Relaxed surfaces of CrVO4 (C2/m)

Miller indices refer to the conventional cell with roughly a = 9.8 Å, b = 8.8 Å, c = 6.8 Å, beta = 107.6°. A slab's termination, or an adsorbate's site, needn't be the most stable one. Unless it was free, the lattice is the bulk crystal's, which may come from another functional.

A (100) slab with H added as an adsorbate (16 Cr, 1 H, 64 O and 16 V atoms, net moment 1 μB), relaxed in r2SCAN+U with the first 28 atoms held:
97
Lattice="8.8463 0 0 0 13.6418 0 0 0 25.9825" pbc="T T F"
O 8.844 6.759 6.198
O 0.001 13.581 6.198
O 8.843 3.011 6.425
O 0 9.832 6.427
Cr 8.844 4.912 6.814
Cr 0.001 11.734 6.814
V 0.002 1.406 7.147
V 0.001 8.226 7.147
O 1.335 5.077 8.03
O 7.521 5.083 8.046
O 1.337 11.903 8.032
O 7.523 11.902 8.044
O 1.406 1.299 8.1
O 7.449 1.293 8.104
O 1.404 8.115 8.1
O 7.447 8.116 8.103
O 2.977 3.316 9.188
O 5.867 3.312 9.164
O 2.974 10.134 9.179
O 5.867 10.134 9.166
Cr 2.671 1.462 9.46
Cr 6.173 1.462 9.453
V 2.188 4.804 9.469
V 6.647 4.801 9.47
Cr 2.67 8.282 9.458
Cr 6.173 8.283 9.454
V 2.192 11.624 9.469
V 6.65 11.621 9.469
O 3.079 6.364 9.729
O 5.748 6.363 9.708
O 3.089 13.178 9.719
O 5.756 13.177 9.722
O 4.423 1.554 10.609
O 4.423 8.386 10.597
O 7.474 1.593 10.742
O 1.421 1.624 10.794
O 1.257 4.609 10.833
O 7.564 4.609 10.841
O 1.406 8.433 10.78
O 7.455 8.453 10.758
O 1.268 11.417 10.836
O 7.567 11.417 10.843
O 4.41 4.546 11.245
Cr 4.427 6.427 11.182
O 4.418 11.354 11.246
Cr 4.417 13.264 11.188
V 0.007 1.404 11.656
V 8.845 8.247 11.657
V 4.425 9.786 11.819
V 4.453 2.968 11.861
O 0.012 13.479 12.242
Cr 8.833 4.787 12.286
O 8.83 6.686 12.251
Cr 0.001 11.586 12.301
O 5.743 6.628 12.605
O 3.125 13.42 12.634
O 5.893 2.791 12.695
O 3.209 6.605 12.727
O 3.036 9.576 12.729
O 5.826 9.587 12.712
O 5.669 13.415 12.689
O 3.169 2.764 12.868
O 8.821 2.829 12.859
O 0.003 9.632 12.898
O 1.317 4.895 13.75
O 7.524 4.867 13.771
O 1.332 11.646 13.775
O 7.513 11.658 13.768
Cr 7.183 2.917 14.04
V 2.238 6.387 14.05
V 6.626 6.41 13.991
Cr 1.748 9.743 14.028
Cr 7.099 9.742 14.025
V 2.235 13.211 14.024
V 6.622 13.219 14.034
Cr 1.585 2.912 14.077
O 7.432 1.042 14.301
O 7.399 7.896 14.345
O 1.433 1.013 14.366
O 1.481 7.876 14.356
O 5.785 3.046 15.372
O 5.697 6.109 15.386
O 3.016 9.91 15.399
O 5.808 9.909 15.377
O 3.138 12.919 15.443
O 5.814 12.953 15.517
O 2.861 3.318 15.592
O 3.022 5.975 15.566
H 2.806 4.31 15.65
V 4.42 9.796 16.334
V 4.491 2.973 16.414
Cr 4.448 6.313 16.673
Cr 4.442 13.069 16.681
O 4.421 8.171 17.049
O 4.4 1.384 17.074
O 4.537 4.417 17.344
O 4.43 11.25 17.304

A (100) slab (16 Cr, 64 O and 16 V atoms), relaxed in r2SCAN+U with the first 28 atoms held:
96
Lattice="8.8463 0 0 0 13.6418 0 0 0 25.9825" pbc="T T F"
O 8.844 6.759 6.198
O 0.001 13.581 6.198
O 8.843 3.011 6.425
O 0 9.832 6.427
Cr 8.844 4.912 6.814
Cr 0.001 11.734 6.814
V 0.002 1.406 7.147
V 0.001 8.226 7.147
O 1.335 5.077 8.03
O 7.521 5.083 8.046
O 1.337 11.903 8.032
O 7.523 11.902 8.044
O 1.406 1.299 8.1
O 7.449 1.293 8.104
O 1.404 8.115 8.1
O 7.447 8.116 8.103
O 2.977 3.316 9.188
O 5.867 3.312 9.164
O 2.974 10.134 9.179
O 5.867 10.134 9.166
Cr 2.671 1.462 9.46
Cr 6.173 1.462 9.453
V 2.188 4.804 9.469
V 6.647 4.801 9.47
Cr 2.67 8.282 9.458
Cr 6.173 8.283 9.454
V 2.192 11.624 9.469
V 6.65 11.621 9.469
O 3.086 6.358 9.722
O 5.754 6.363 9.709
O 3.089 13.182 9.716
O 5.755 13.18 9.712
O 4.425 1.561 10.595
O 4.423 8.383 10.596
O 1.382 1.613 10.764
O 7.439 1.608 10.78
O 1.26 4.611 10.834
O 7.561 4.597 10.844
O 1.397 8.421 10.779
O 7.454 8.444 10.764
O 1.265 11.425 10.834
O 7.564 11.423 10.843
O 4.446 4.541 11.234
Cr 4.429 6.438 11.182
O 4.424 11.36 11.231
Cr 4.424 13.259 11.18
V 8.84 1.416 11.67
V 8.842 8.237 11.669
V 4.422 2.972 11.814
V 4.423 9.792 11.814
Cr 8.837 4.772 12.303
O 8.818 6.67 12.254
Cr 8.841 11.591 12.302
O 0.004 13.489 12.254
O 5.726 6.621 12.615
O 3.141 13.431 12.634
O 3.011 2.785 12.689
O 5.8 2.765 12.734
O 3.18 6.594 12.675
O 3.027 9.598 12.71
O 5.817 9.594 12.714
O 5.69 13.421 12.652
O -0.001 2.826 12.887
O 8.839 9.646 12.887
O 7.509 4.846 13.773
O 1.33 4.852 13.763
O 1.33 11.668 13.765
O 7.51 11.668 13.771
Cr 1.754 2.932 14.021
Cr 7.096 2.923 14.031
V 2.229 6.405 14.024
V 6.615 6.409 14.004
Cr 1.748 9.748 14.022
Cr 7.09 9.746 14.032
V 2.225 13.23 14.006
V 6.614 13.225 14.019
O 1.451 1.08 14.313
O 7.404 1.07 14.306
O 1.439 7.894 14.29
O 7.39 7.895 14.334
O 3.046 3.103 15.357
O 5.849 3.084 15.406
O 5.708 6.115 15.403
O 3.014 9.905 15.382
O 5.818 9.924 15.382
O 3.098 12.943 15.428
O 3.05 6.136 15.485
O 5.758 12.952 15.457
V 4.43 2.983 16.336
V 4.417 9.804 16.336
Cr 4.416 6.296 16.668
Cr 4.415 13.118 16.666
O 4.41 1.376 17.056
O 4.427 8.197 17.056
O 4.425 4.448 17.286
O 4.41 11.271 17.285
